Relaxed structures from a DFT study of an adlayer of SiH on W(110)

They can include metastable forms and reference structures, such as a clean host or a free molecule. Learned potentials proposed many of the starting structures, and made any amorphous part.

A slab (H9Si9W64), relaxed in rev-vdW-DF2 with the first 32 atoms held:
82
Lattice="10.9878 0 0 -3.6626 10.3594 0 0 0 22.5" pbc="T T F"
W 0 0 6
W 2.747 0 6
W 5.494 0 6
W 8.241 0 6
W -0.916 2.59 6
W 1.831 2.59 6
W 4.578 2.59 6
W 7.325 2.59 6
W -1.831 5.18 6
W 0.916 5.18 6
W 3.663 5.18 6
W 6.41 5.18 6
W -2.747 7.769 6
W 0 7.769 6
W 2.747 7.769 6
W 5.494 7.769 6
W 0.916 1.295 8.243
W 3.663 1.295 8.243
W 6.41 1.295 8.243
W 9.156 1.295 8.243
W 0 3.885 8.243
W 2.747 3.885 8.243
W 5.494 3.885 8.243
W 8.241 3.885 8.243
W -0.916 6.475 8.243
W 1.831 6.475 8.243
W 4.578 6.475 8.243
W 7.325 6.475 8.243
W -1.831 9.064 8.243
W 0.916 9.064 8.243
W 3.663 9.064 8.243
W 6.41 9.064 8.243
W 2.744 0.016 10.467
W 1.819 2.582 10.507
W 4.583 2.604 10.509
W 7.336 2.604 10.462
W 10.07 2.567 10.473
W -1.816 5.19 10.486
W 0.93 5.193 10.47
W 3.655 5.176 10.453
W 6.397 5.164 10.495
W 8.228 7.748 10.467
W -0.013 7.762 10.485
W 2.759 7.784 10.491
W 5.501 7.782 10.473
W 1.821 10.346 10.463
W 4.561 10.347 10.489
W -3.661 10.355 10.468
W -1.835 9.069 12.649
W 3.702 1.297 12.729
W 6.425 1.297 12.651
W 9.157 1.259 12.702
W -0.024 3.915 12.669
W 2.775 3.873 12.741
W 5.527 3.888 12.741
W 8.253 3.931 12.708
W 7.332 6.428 12.712
W 1.807 6.517 12.695
W 4.576 6.463 12.653
W 0.935 9.046 12.704
W 6.402 9.113 12.701
W 0.888 1.29 12.797
W -0.925 6.487 12.763
W 3.674 9.059 12.761
Si 5.605 0.01 14.57
Si 2.284 2.338 14.644
Si 7.388 2.491 14.557
Si -0.853 2.586 14.578
Si 0.756 5.274 14.58
Si 3.458 5.441 14.577
Si 5.558 7.643 14.561
Si 8.168 7.891 14.565
Si -0.757 10.089 14.592
H 5.634 0.146 16.064
H 7.309 2.401 16.052
H 2.243 2.48 16.135
H -0.806 2.709 16.071
H 0.74 5.123 16.073
H 3.553 5.439 16.072
H 5.46 7.57 16.055
H -2.713 7.976 16.058
H -0.828 9.994 16.086

A slab (H12Si12W64), relaxed in rev-vdW-DF2 with the first 32 atoms held:
88
Lattice="10.9878 0 0 -3.6626 10.3594 0 0 0 22.5" pbc="T T F"
W 0 0 6
W 2.747 0 6
W 5.494 0 6
W 8.241 0 6
W -0.916 2.59 6
W 1.831 2.59 6
W 4.578 2.59 6
W 7.325 2.59 6
W -1.831 5.18 6
W 0.916 5.18 6
W 3.663 5.18 6
W 6.41 5.18 6
W -2.747 7.769 6
W 0 7.769 6
W 2.747 7.769 6
W 5.494 7.769 6
W 0.916 1.295 8.243
W 3.663 1.295 8.243
W 6.41 1.295 8.243
W 9.156 1.295 8.243
W 0 3.885 8.243
W 2.747 3.885 8.243
W 5.494 3.885 8.243
W 8.241 3.885 8.243
W -0.916 6.475 8.243
W 1.831 6.475 8.243
W 4.578 6.475 8.243
W 7.325 6.475 8.243
W -1.831 9.064 8.243
W 0.916 9.064 8.243
W 3.663 9.064 8.243
W 6.41 9.064 8.243
W 0.011 0.011 10.469
W 8.228 0.015 10.482
W 1.819 2.604 10.482
W 4.589 2.601 10.469
W 7.319 2.576 10.455
W 10.062 2.584 10.504
W -1.82 5.191 10.47
W 0.909 5.166 10.455
W 3.653 5.174 10.504
W 6.397 5.194 10.482
W -0.012 7.784 10.482
W 2.758 7.781 10.469
W 5.488 7.756 10.455
W 8.231 7.763 10.504
W -0.922 10.346 10.455
W 1.821 10.353 10.504
W 3.614 1.32 12.62
W 8.192 3.91 12.621
W 1.783 6.5 12.62
W 6.361 9.09 12.62
W 0.955 1.286 12.707
W 5.533 3.876 12.708
W -0.877 6.466 12.708
W 3.701 9.056 12.708
W 6.429 1.284 12.777
W 9.179 1.279 12.777
W 0.02 3.873 12.777
W 2.769 3.869 12.777
W 4.598 6.463 12.777
W 7.347 6.459 12.777
W 0.938 9.048 12.777
W -1.812 9.053 12.777
Si 4.586 2.414 14.569
Si 7.671 2.504 14.582
Si 9.167 5.003 14.569
Si 1.261 5.095 14.581
Si 2.756 7.593 14.569
Si 5.84 7.685 14.582
Si 7.336 10.182 14.569
Si -0.569 10.273 14.581
Si -0.372 2.312 14.681
Si 4.204 4.903 14.681
Si -2.205 7.492 14.681
Si 2.372 10.082 14.681
H 2.967 0.002 16.071
H 4.623 2.267 16.062
H 7.545 2.591 16.072
H 9.206 4.857 16.062
H 1.136 5.182 16.071
H 2.793 7.447 16.062
H 5.714 7.772 16.071
H 7.375 10.036 16.062
H -0.241 2.422 16.173
H 4.329 5.013 16.174
H -2.076 7.603 16.173
H 2.497 10.192 16.173

A slab (H12Si12W64), relaxed in rev-vdW-DF2 with the first 32 atoms held:
88
Lattice="10.9878 0 0 -3.6626 10.3594 0 0 0 22.5" pbc="T T F"
W 0 0 6
W 2.747 0 6
W 5.494 0 6
W 8.241 0 6
W -0.916 2.59 6
W 1.831 2.59 6
W 4.578 2.59 6
W 7.325 2.59 6
W -1.831 5.18 6
W 0.916 5.18 6
W 3.663 5.18 6
W 6.41 5.18 6
W -2.747 7.769 6
W 0 7.769 6
W 2.747 7.769 6
W 5.494 7.769 6
W 0.916 1.295 8.243
W 3.663 1.295 8.243
W 6.41 1.295 8.243
W 9.156 1.295 8.243
W 0 3.885 8.243
W 2.747 3.885 8.243
W 5.494 3.885 8.243
W 8.241 3.885 8.243
W -0.916 6.475 8.243
W 1.831 6.475 8.243
W 4.578 6.475 8.243
W 7.325 6.475 8.243
W -1.831 9.064 8.243
W 0.916 9.064 8.243
W 3.663 9.064 8.243
W 6.41 9.064 8.243
W -1.825 5.176 10.443
W 5.488 0.004 10.473
W 8.249 0.009 10.468
W 10.983 0.007 10.504
W -0.911 2.589 10.487
W 1.834 2.588 10.483
W 4.586 2.604 10.464
W 7.323 2.58 10.478
W 0.918 5.175 10.487
W 3.654 5.181 10.504
W 6.396 5.185 10.474
W 0.008 7.774 10.479
W 2.741 7.759 10.467
W 5.48 7.779 10.478
W 8.231 7.781 10.475
W -0.926 10.347 10.464
W 3.617 9.097 12.649
W 0.951 1.262 12.737
W 3.683 1.281 12.653
W 6.414 1.296 12.738
W 9.142 1.344 12.74
W 0.044 3.853 12.741
W 2.789 3.863 12.737
W 5.54 3.89 12.71
W 8.249 3.93 12.684
W -0.956 6.452 12.684
W 1.781 6.472 12.74
W 7.315 6.482 12.664
W -1.821 9.019 12.71
W 0.916 9.06 12.738
W 4.568 6.485 12.783
W 6.396 9.07 12.783
Si -0.451 2.318 14.634
Si 4.669 2.382 14.587
Si 7.373 2.713 14.593
Si 1.325 4.834 14.634
Si 8.685 5.512 14.578
Si 6.085 7.351 14.643
Si -0.103 7.686 14.594
Si 2.76 7.856 14.569
Si -0.688 10.343 14.587
Si 4.505 10.316 14.569
Si 4.111 4.93 14.668
Si -3.277 10.02 14.669
H 3.077 0.078 16.081
H 4.615 2.255 16.081
H -0.582 2.375 16.127
H 7.427 2.741 16.092
H 1.228 4.939 16.126
H 8.782 5.444 16.073
H 6.018 7.399 16.142
H -0.111 7.626 16.092
H 2.81 7.864 16.066
H 4.514 10.268 16.066
H 4.163 5.014 16.167
H -3.337 9.945 16.166

A slab (H12Si12W64), relaxed in rev-vdW-DF2 with the first 32 atoms held:
88
Lattice="10.9878 0 0 -3.6626 10.3594 0 0 0 22.5" pbc="T T F"
W 0 0 6
W 2.747 0 6
W 5.494 0 6
W 8.241 0 6
W -0.916 2.59 6
W 1.831 2.59 6
W 4.578 2.59 6
W 7.325 2.59 6
W -1.831 5.18 6
W 0.916 5.18 6
W 3.663 5.18 6
W 6.41 5.18 6
W -2.747 7.769 6
W 0 7.769 6
W 2.747 7.769 6
W 5.494 7.769 6
W 0.916 1.295 8.243
W 3.663 1.295 8.243
W 6.41 1.295 8.243
W 9.156 1.295 8.243
W 0 3.885 8.243
W 2.747 3.885 8.243
W 5.494 3.885 8.243
W 8.241 3.885 8.243
W -0.916 6.475 8.243
W 1.831 6.475 8.243
W 4.578 6.475 8.243
W 7.325 6.475 8.243
W -1.831 9.064 8.243
W 0.916 9.064 8.243
W 3.663 9.064 8.243
W 6.41 9.064 8.243
W 2.751 0.008 10.448
W 5.497 0.004 10.483
W 10.974 0.006 10.488
W 1.822 2.578 10.477
W 4.583 2.594 10.502
W 7.322 2.575 10.481
W 10.06 2.598 10.481
W -1.82 5.199 10.473
W 0.913 5.184 10.477
W 3.662 5.175 10.453
W 6.41 5.178 10.478
W 0.007 7.769 10.472
W 2.755 7.76 10.478
W 5.501 7.786 10.485
W 8.23 7.77 10.47
W 4.58 10.353 10.483
W 6.45 1.237 12.729
W 0.936 1.281 12.695
W 0.007 3.889 12.738
W 2.714 3.904 12.665
W 8.215 3.941 12.662
W 4.591 6.412 12.672
W -0.941 6.504 12.717
W 7.295 6.491 12.725
W 3.643 9.018 12.748
W -1.831 9.086 12.659
W 0.917 9.069 12.675
W 3.684 1.283 12.762
W 9.186 1.316 12.762
W 5.501 3.851 12.768
W 1.811 6.473 12.756
W 6.416 9.089 12.764
Si -0.445 2.266 14.642
Si 2.134 2.454 14.592
Si 7.463 2.679 14.583
Si 3.838 5.023 14.565
Si 8.776 5.353 14.607
Si 0.512 5.489 14.638
Si 5.494 7.592 14.591
Si -2.827 8.027 14.602
Si 2.151 8.153 14.632
Si -0.493 9.901 14.587
Si 4.662 10.261 14.61
Si 5.01 2.183 14.677
H -0.606 2.276 16.133
H 2.24 2.546 16.087
H 7.609 2.7 16.076
H 3.764 5.087 16.06
H 8.707 5.233 16.101
H 0.626 5.411 16.131
H 5.425 7.539 16.088
H -2.758 8.04 16.1
H 2.253 8.113 16.128
H -0.594 10.008 16.078
H 4.637 10.326 16.106
H 4.946 2.032 16.17

A slab (H14Si14W64), relaxed in rev-vdW-DF2 with the first 32 atoms held:
92
Lattice="10.9878 0 0 -3.6626 10.3594 0 0 0 22.5" pbc="T T F"
W 0 0 6
W 2.747 0 6
W 5.494 0 6
W 8.241 0 6
W -0.916 2.59 6
W 1.831 2.59 6
W 4.578 2.59 6
W 7.325 2.59 6
W -1.831 5.18 6
W 0.916 5.18 6
W 3.663 5.18 6
W 6.41 5.18 6
W -2.747 7.769 6
W 0 7.769 6
W 2.747 7.769 6
W 5.494 7.769 6
W 0.916 1.295 8.243
W 3.663 1.295 8.243
W 6.41 1.295 8.243
W 9.156 1.295 8.243
W 0 3.885 8.243
W 2.747 3.885 8.243
W 5.494 3.885 8.243
W 8.241 3.885 8.243
W -0.916 6.475 8.243
W 1.831 6.475 8.243
W 4.578 6.475 8.243
W 7.325 6.475 8.243
W -1.831 9.064 8.243
W 0.916 9.064 8.243
W 3.663 9.064 8.243
W 6.41 9.064 8.243
W 5.505 0.008 10.447
W 7.321 2.576 10.447
W -1.82 5.188 10.447
W -0.004 7.756 10.447
W 2.725 0.015 10.48
W 10.977 0.009 10.494
W -0.905 2.583 10.48
W 1.819 2.597 10.494
W 4.57 2.596 10.503
W 0.919 5.177 10.489
W 3.651 5.189 10.494
W 6.388 5.195 10.48
W 2.757 7.762 10.48
W 5.482 7.777 10.494
W 8.232 7.775 10.503
W 4.581 10.357 10.489
W 8.195 3.916 12.592
W 0.871 9.096 12.592
W 3.716 1.258 12.735
W 6.415 1.291 12.737
W 9.127 1.326 12.745
W 5.547 3.848 12.735
W -0.04 3.903 12.745
W 2.748 3.884 12.717
W 7.378 6.437 12.736
W -0.91 6.471 12.738
W 1.801 6.506 12.745
W -1.778 9.027 12.735
W 3.623 9.082 12.745
W 6.411 9.063 12.717
W 0.982 1.248 12.772
W 4.644 6.428 12.772
Si 7.629 2.599 14.55
Si 9.248 4.891 14.55
Si 0.303 7.779 14.55
Si 1.923 10.071 14.55
Si 2.359 2.206 14.642
Si -0.458 2.267 14.622
Si 4.2 4.81 14.642
Si 1.328 4.889 14.604
Si 3.204 7.447 14.622
Si 6.022 7.386 14.643
Si -3.125 9.989 14.642
Si 4.991 10.067 14.604
Si 4.979 2.307 14.688
Si -2.346 7.487 14.688
H 7.637 2.592 16.047
H 9.256 4.886 16.047
H 0.312 7.772 16.047
H 1.932 10.065 16.047
H 2.247 2.239 16.139
H -0.467 2.272 16.123
H 4.132 4.904 16.139
H 1.215 4.969 16.096
H 5.908 7.418 16.139
H 3.196 7.453 16.122
H -3.193 10.084 16.139
H 4.878 10.147 16.097
H 5.1 2.221 16.183
H -2.224 7.401 16.184

A slab (H14Si14W64), relaxed in rev-vdW-DF2 with the first 32 atoms held:
92
Lattice="10.9878 0 0 -3.6626 10.3594 0 0 0 22.5" pbc="T T F"
W 0 0 6
W 2.747 0 6
W 5.494 0 6
W 8.241 0 6
W -0.916 2.59 6
W 1.831 2.59 6
W 4.578 2.59 6
W 7.325 2.59 6
W -1.831 5.18 6
W 0.916 5.18 6
W 3.663 5.18 6
W 6.41 5.18 6
W -2.747 7.769 6
W 0 7.769 6
W 2.747 7.769 6
W 5.494 7.769 6
W 0.916 1.295 8.243
W 3.663 1.295 8.243
W 6.41 1.295 8.243
W 9.156 1.295 8.243
W 0 3.885 8.243
W 2.747 3.885 8.243
W 5.494 3.885 8.243
W 8.241 3.885 8.243
W -0.916 6.475 8.243
W 1.831 6.475 8.243
W 4.578 6.475 8.243
W 7.325 6.475 8.243
W -1.831 9.064 8.243
W 0.916 9.064 8.243
W 3.663 9.064 8.243
W 6.41 9.064 8.243
W 7.323 2.592 10.431
W 0.001 0 10.479
W 2.742 0.014 10.498
W -0.904 2.599 10.459
W 1.823 2.605 10.493
W 4.565 2.588 10.47
W -1.818 5.181 10.466
W 0.919 5.182 10.496
W 3.649 5.189 10.488
W 6.407 5.192 10.47
W -0.009 7.776 10.5
W 2.745 7.766 10.496
W 5.477 7.772 10.492
W 8.226 7.77 10.497
W 1.834 10.346 10.466
W 4.574 10.346 10.459
W 9.113 1.326 12.615
W 5.512 3.872 12.648
W 0.898 1.318 12.734
W 3.733 1.269 12.711
W 6.42 1.341 12.681
W 8.201 3.86 12.681
W 7.373 6.417 12.711
W -0.916 6.485 12.745
W 1.856 6.458 12.732
W 0.906 9.062 12.745
W 6.382 9.073 12.734
W 2.796 3.83 12.776
W -0.042 3.909 12.755
W 4.646 6.447 12.775
W -1.845 9.073 12.751
W 3.626 9.095 12.755
Si 5.764 0.003 14.588
Si 2.381 2.199 14.646
Si -0.729 2.303 14.568
Si 6.79 2.969 14.585
Si 4.353 4.692 14.645
Si 1.369 4.808 14.623
Si 9.245 4.924 14.588
Si 0.506 7.412 14.64
Si 6.045 7.383 14.646
Si 3.248 7.467 14.623
Si -3.301 10.103 14.627
Si 4.91 10.279 14.568
Si -2.355 7.483 14.657
Si -0.515 10.085 14.656
H -0.758 2.349 16.067
H 2.244 2.288 16.138
H 6.916 2.88 16.077
H 4.273 4.749 16.141
H 1.325 4.866 16.121
H -1.708 4.957 16.087
H 0.46 7.446 16.135
H 3.18 7.49 16.121
H 5.915 7.481 16.138
H -2.197 7.587 16.147
H -0.559 9.902 16.147
H -3.261 10.076 16.127
H 2.083 10.319 16.087
H 4.858 10.294 16.067

A slab (H14Si14W64), relaxed in rev-vdW-DF2 with the first 32 atoms held:
92
Lattice="10.9878 0 0 -3.6626 10.3594 0 0 0 22.5" pbc="T T F"
W 0 0 6
W 2.747 0 6
W 5.494 0 6
W 8.241 0 6
W -0.916 2.59 6
W 1.831 2.59 6
W 4.578 2.59 6
W 7.325 2.59 6
W -1.831 5.18 6
W 0.916 5.18 6
W 3.663 5.18 6
W 6.41 5.18 6
W -2.747 7.769 6
W 0 7.769 6
W 2.747 7.769 6
W 5.494 7.769 6
W 0.916 1.295 8.243
W 3.663 1.295 8.243
W 6.41 1.295 8.243
W 9.156 1.295 8.243
W 0 3.885 8.243
W 2.747 3.885 8.243
W 5.494 3.885 8.243
W 8.241 3.885 8.243
W -0.916 6.475 8.243
W 1.831 6.475 8.243
W 4.578 6.475 8.243
W 7.325 6.475 8.243
W -1.831 9.064 8.243
W 0.916 9.064 8.243
W 3.663 9.064 8.243
W 6.41 9.064 8.243
W -1.821 5.198 10.448
W 2.733 0.017 10.484
W 5.474 0.008 10.484
W 8.248 0.007 10.453
W 10.979 0.002 10.492
W -0.911 2.591 10.479
W 1.826 2.598 10.489
W 4.572 2.601 10.494
W 7.319 2.563 10.456
W 0.917 5.186 10.491
W 3.661 5.186 10.49
W 6.388 5.188 10.488
W 2.753 7.745 10.452
W -0.005 7.788 10.494
W 5.492 7.759 10.484
W 8.224 7.772 10.497
W 8.197 3.908 12.603
W 3.619 9.085 12.609
W 0.929 1.31 12.725
W 6.445 1.262 12.735
W 5.546 3.84 12.701
W -0.063 3.932 12.743
W 2.756 3.896 12.703
W 7.376 6.443 12.738
W -0.891 6.506 12.746
W 0.962 9.045 12.681
W -1.851 9.087 12.738
W 6.324 9.08 12.721
W 3.73 1.236 12.792
W 9.163 1.328 12.765
W 4.63 6.434 12.804
W 1.839 6.481 12.755
Si 9.158 4.978 14.541
Si -0.445 2.345 14.643
Si 2.324 2.284 14.616
Si 7.609 2.601 14.573
Si 1.345 4.818 14.61
Si 3.186 7.674 14.571
Si -0.356 9.931 14.647
Si -3.402 10.072 14.588
Si 4.418 10.269 14.551
Si 5.064 2.225 14.699
Si 4.246 4.756 14.651
Si 6.022 7.433 14.654
Si -2.319 7.525 14.663
Si 0.488 7.519 14.682
H 9.206 4.943 16.04
H 4.487 10.266 16.048
H 2.318 2.278 16.116
H -0.454 2.36 16.142
H 7.685 2.681 16.069
H 1.27 4.881 16.104
H 4.059 4.911 16.131
H 3.148 7.71 16.069
H -3.399 10.142 16.085
H -0.512 10.107 16.129
H 5.085 1.96 16.179
H 0.488 7.3 16.168
H 5.949 7.454 16.154
H -2.197 7.587 16.158

A slab (H14Si14W64), relaxed in rev-vdW-DF2 with the first 32 atoms held:
92
Lattice="10.9878 0 0 -3.6626 10.3594 0 0 0 22.5" pbc="T T F"
W 0 0 6
W 2.747 0 6
W 5.494 0 6
W 8.241 0 6
W -0.916 2.59 6
W 1.831 2.59 6
W 4.578 2.59 6
W 7.325 2.59 6
W -1.831 5.18 6
W 0.916 5.18 6
W 3.663 5.18 6
W 6.41 5.18 6
W -2.747 7.769 6
W 0 7.769 6
W 2.747 7.769 6
W 5.494 7.769 6
W 0.916 1.295 8.243
W 3.663 1.295 8.243
W 6.41 1.295 8.243
W 9.156 1.295 8.243
W 0 3.885 8.243
W 2.747 3.885 8.243
W 5.494 3.885 8.243
W 8.241 3.885 8.243
W -0.916 6.475 8.243
W 1.831 6.475 8.243
W 4.578 6.475 8.243
W 7.325 6.475 8.243
W -1.831 9.064 8.243
W 0.916 9.064 8.243
W 3.663 9.064 8.243
W 6.41 9.064 8.243
W 1.836 2.603 10.447
W 3.652 5.171 10.447
W 5.498 7.783 10.447
W 7.314 10.351 10.447
W 8.238 0.002 10.489
W 4.587 2.584 10.504
W 7.337 2.582 10.494
W 10.062 2.597 10.48
W -1.82 5.171 10.494
W 0.912 5.182 10.489
W 6.431 5.165 10.48
W -2.739 7.764 10.503
W 0.012 7.762 10.494
W 2.737 7.777 10.48
W -0.894 10.344 10.48
W 1.842 10.35 10.494
W 0.961 1.262 12.593
W 4.624 6.443 12.593
W 3.609 1.332 12.737
W 6.408 1.296 12.718
W 9.196 1.277 12.745
W 0.03 3.853 12.746
W 2.741 3.889 12.738
W 5.441 3.922 12.737
W -0.917 6.476 12.717
W 1.871 6.457 12.746
W 7.273 6.512 12.734
W 3.693 9.034 12.744
W -1.884 9.102 12.734
W 6.404 9.068 12.74
W 8.176 3.932 12.771
W 0.849 9.11 12.771
Si -0.094 0.288 14.55
Si 5.19 7.763 14.55
Si 7.827 0.293 14.604
Si 4.957 0.367 14.642
Si 1.532 2.579 14.55
Si 9.615 2.913 14.622
Si 6.801 2.974 14.642
Si 0.504 5.471 14.604
Si 3.573 5.466 14.55
Si 8.619 5.549 14.642
Si 2.29 8.092 14.622
Si -0.528 8.153 14.642
Si 4.179 2.873 14.688
Si 7.843 8.05 14.689
H -0.102 0.294 16.047
H 1.52 2.586 16.047
H 3.562 5.475 16.047
H 5.181 7.768 16.047
H 7.939 0.213 16.097
H 5.024 0.274 16.138
H 6.91 2.94 16.138
H 9.623 2.907 16.122
H 0.613 5.393 16.096
H 8.691 5.453 16.138
H -0.412 8.118 16.137
H 2.298 8.088 16.122
H 4.061 2.956 16.184
H 7.719 8.137 16.184

A slab (H16Si16W64), relaxed in rev-vdW-DF2 with the first 32 atoms held:
96
Lattice="10.9878 0 0 -3.6626 10.3594 0 0 0 22.5" pbc="T T F"
W 0 0 6
W 2.747 0 6
W 5.494 0 6
W 8.241 0 6
W -0.916 2.59 6
W 1.831 2.59 6
W 4.578 2.59 6
W 7.325 2.59 6
W -1.831 5.18 6
W 0.916 5.18 6
W 3.663 5.18 6
W 6.41 5.18 6
W -2.747 7.769 6
W 0 7.769 6
W 2.747 7.769 6
W 5.494 7.769 6
W 0.916 1.295 8.243
W 3.663 1.295 8.243
W 6.41 1.295 8.243
W 9.156 1.295 8.243
W 0 3.885 8.243
W 2.747 3.885 8.243
W 5.494 3.885 8.243
W 8.241 3.885 8.243
W -0.916 6.475 8.243
W 1.831 6.475 8.243
W 4.578 6.475 8.243
W 7.325 6.475 8.243
W -1.831 9.064 8.243
W 0.916 9.064 8.243
W 3.663 9.064 8.243
W 6.41 9.064 8.243
W 2.739 0.005 10.48
W 5.486 0.005 10.48
W 8.234 0.005 10.48
W 10.98 0.005 10.479
W 1.824 2.595 10.479
W 4.571 2.595 10.479
W 7.318 2.595 10.48
W 10.065 2.595 10.48
W 0.908 5.184 10.479
W 3.655 5.185 10.48
W 6.402 5.185 10.48
W 9.149 5.185 10.48
W -0.007 7.774 10.479
W 2.739 7.775 10.479
W 5.486 7.774 10.48
W 8.234 7.774 10.48
W 0.907 1.3 12.717
W 3.654 1.302 12.717
W 6.402 1.301 12.716
W 9.148 1.3 12.716
W -0.008 3.89 12.716
W 2.739 3.89 12.716
W 5.485 3.89 12.717
W 8.233 3.891 12.717
W -0.923 6.48 12.717
W 1.823 6.48 12.716
W 4.569 6.481 12.716
W 7.317 6.48 12.717
W -1.839 9.07 12.716
W 0.907 9.07 12.717
W 3.654 9.07 12.717
W 6.401 9.07 12.717
Si -0.45 2.26 14.623
Si 2.296 2.261 14.622
Si 5.046 2.259 14.623
Si 7.794 2.259 14.623
Si -1.364 4.848 14.623
Si 1.383 4.85 14.623
Si 4.129 4.85 14.622
Si 6.876 4.849 14.623
Si -2.28 7.439 14.623
Si 0.466 7.44 14.623
Si 3.213 7.439 14.623
Si 5.961 7.439 14.623
Si -3.195 10.028 14.623
Si -0.448 10.031 14.622
Si 2.298 10.029 14.623
Si 5.045 10.028 14.623
H -0.453 2.261 16.123
H 2.293 2.263 16.122
H 5.04 2.264 16.122
H 7.789 2.263 16.123
H -1.369 4.854 16.123
H 1.378 4.855 16.123
H 4.124 4.852 16.122
H 6.872 4.851 16.123
H -2.284 7.441 16.122
H 0.46 7.444 16.122
H 3.209 7.442 16.123
H 5.958 7.442 16.123
H -3.201 10.031 16.123
H -0.454 10.034 16.122
H 2.294 10.033 16.123
H 5.04 10.032 16.122

A slab (H16Si16W64), relaxed in rev-vdW-DF2 with the first 32 atoms held:
96
Lattice="10.9878 0 0 -3.6626 10.3594 0 0 0 22.5" pbc="T T F"
W 0 0 6
W 2.747 0 6
W 5.494 0 6
W 8.241 0 6
W -0.916 2.59 6
W 1.831 2.59 6
W 4.578 2.59 6
W 7.325 2.59 6
W -1.831 5.18 6
W 0.916 5.18 6
W 3.663 5.18 6
W 6.41 5.18 6
W -2.747 7.769 6
W 0 7.769 6
W 2.747 7.769 6
W 5.494 7.769 6
W 0.916 1.295 8.243
W 3.663 1.295 8.243
W 6.41 1.295 8.243
W 9.156 1.295 8.243
W 0 3.885 8.243
W 2.747 3.885 8.243
W 5.494 3.885 8.243
W 8.241 3.885 8.243
W -0.916 6.475 8.243
W 1.831 6.475 8.243
W 4.578 6.475 8.243
W 7.325 6.475 8.243
W -1.831 9.064 8.243
W 0.916 9.064 8.243
W 3.663 9.064 8.243
W 6.41 9.064 8.243
W 5.481 0.005 10.49
W 8.242 0.01 10.497
W 10.964 0.014 10.468
W 1.845 2.58 10.46
W 4.566 2.596 10.495
W 7.323 2.596 10.49
W 10.056 2.605 10.478
W 0.916 5.166 10.473
W 3.649 5.184 10.49
W 6.411 5.19 10.498
W 9.133 5.194 10.468
W 0.014 7.76 10.46
W 2.735 7.776 10.495
W 5.491 7.775 10.49
W 8.225 7.785 10.478
W -0.916 10.346 10.473
W 0.891 1.33 12.61
W -0.94 6.51 12.61
W 6.406 1.277 12.701
W -0.029 3.895 12.659
W 5.518 3.873 12.716
W 4.575 6.456 12.702
W -1.86 9.075 12.659
W 0.861 9.094 12.75
W 3.686 9.052 12.716
W 3.607 1.312 12.779
W 9.191 1.305 12.795
W 2.692 3.914 12.75
W 8.311 3.883 12.75
W 1.776 6.491 12.779
W 7.36 6.485 12.795
W 6.48 9.062 12.751
Si 5.033 2.238 14.62
Si 2.12 2.317 14.614
Si 7.724 2.285 14.628
Si 4.131 4.809 14.603
Si 3.202 7.418 14.62
Si 0.288 7.496 14.613
Si 5.893 7.465 14.628
Si 2.3 9.989 14.603
Si 6.927 4.836 14.662
Si 1.219 4.891 14.69
Si 5.096 10.015 14.662
Si -0.613 10.071 14.691
Si -0.219 1.337 14.891
Si -1.232 4.389 14.927
Si -2.05 6.516 14.891
Si -3.063 9.569 14.928
H 7.693 2.178 16.121
H 2.292 2.326 16.106
H 4.979 2.259 16.117
H 4.091 4.872 16.099
H 3.148 7.439 16.117
H 5.863 7.358 16.121
H 0.46 7.506 16.106
H 2.26 10.052 16.098
H -0.331 2.024 16.209
H 9.555 3.615 16.198
H 6.777 4.779 16.153
H 1.572 4.917 16.155
H -2.163 7.203 16.209
H 7.725 8.796 16.199
H 4.946 9.959 16.153
H -0.259 10.096 16.155

A slab (H16Si16W64), relaxed in rev-vdW-DF2 with the first 32 atoms held:
96
Lattice="10.9878 0 0 -3.6626 10.3594 0 0 0 22.5" pbc="T T F"
W 0 0 6
W 2.747 0 6
W 5.494 0 6
W 8.241 0 6
W -0.916 2.59 6
W 1.831 2.59 6
W 4.578 2.59 6
W 7.325 2.59 6
W -1.831 5.18 6
W 0.916 5.18 6
W 3.663 5.18 6
W 6.41 5.18 6
W -2.747 7.769 6
W 0 7.769 6
W 2.747 7.769 6
W 5.494 7.769 6
W 0.916 1.295 8.243
W 3.663 1.295 8.243
W 6.41 1.295 8.243
W 9.156 1.295 8.243
W 0 3.885 8.243
W 2.747 3.885 8.243
W 5.494 3.885 8.243
W 8.241 3.885 8.243
W -0.916 6.475 8.243
W 1.831 6.475 8.243
W 4.578 6.475 8.243
W 7.325 6.475 8.243
W -1.831 9.064 8.243
W 0.916 9.064 8.243
W 3.663 9.064 8.243
W 6.41 9.064 8.243
W 2.743 0.006 10.479
W 5.491 0.008 10.491
W 8.228 0.008 10.491
W 10.965 0.011 10.492
W 1.832 2.592 10.462
W 4.594 2.579 10.454
W 7.345 2.593 10.487
W 10.063 2.597 10.482
W 0.891 5.205 10.469
W 3.641 5.195 10.459
W 6.412 5.176 10.482
W 9.147 5.179 10.5
W -0.003 7.775 10.48
W 2.733 7.779 10.485
W 5.48 7.767 10.49
W 8.236 7.766 10.485
W 2.762 3.869 12.619
W 5.43 3.897 12.602
W 0.908 1.306 12.73
W 3.629 1.313 12.74
W 9.108 1.33 12.744
W 0.036 3.882 12.661
W 1.855 6.419 12.749
W 4.552 6.422 12.745
W 7.294 6.457 12.74
W 6.416 9.023 12.732
W -1.843 9.094 12.693
W 0.926 9.063 12.71
W 3.692 9.06 12.713
W 6.362 1.353 12.768
W 8.217 3.957 12.85
W -0.922 6.505 12.75
Si -0.499 2.296 14.595
Si 2.268 2.352 14.646
Si 4.943 2.393 14.625
Si 1.527 4.744 14.628
Si 0.485 7.436 14.623
Si -2.314 7.507 14.604
Si 3.165 7.46 14.622
Si -3.208 10.05 14.625
Si -0.426 10.004 14.609
Si 2.34 10.027 14.612
Si 5.093 10.043 14.619
Si 7.682 2.308 14.69
Si -1.138 4.865 14.652
Si 5.918 7.327 14.669
Si 4.827 4.908 14.859
Si 7.141 4.954 14.969
H 2.267 2.128 16.135
H 4.997 2.198 16.117
H -0.513 2.322 16.093
H 3.938 4.849 16.07
H -0.988 4.922 16.136
H 1.504 4.924 16.117
H 0.471 7.412 16.122
H 3.205 7.434 16.121
H -2.286 7.573 16.099
H 5.934 7.566 16.15
H -0.478 10.049 16.105
H 5.031 10.033 16.116
H -3.178 10.094 16.124
H 2.266 10.069 16.108
H 7.8 2.138 16.178
H 7.81 5.274 16.286
